Relaxed crystal structures

NiRh3Pt (Cm), relaxed in PBE:
{"group": "Cm", "cell": {"a": 8.507, "b": 3.809, "c": 6.011, "beta": 134.91}, "sites": [["Pt", "2a", 0, 0, 0], ["Ni", "2a", 0.3981, 0, 0.1961], ["Rh", "2a", 0.7978, 0, 0.3919], ["Rh", "2a", 0.1953, 0, 0.5962], ["Rh", "2a", 0.5959, 0, 0.7889]]}
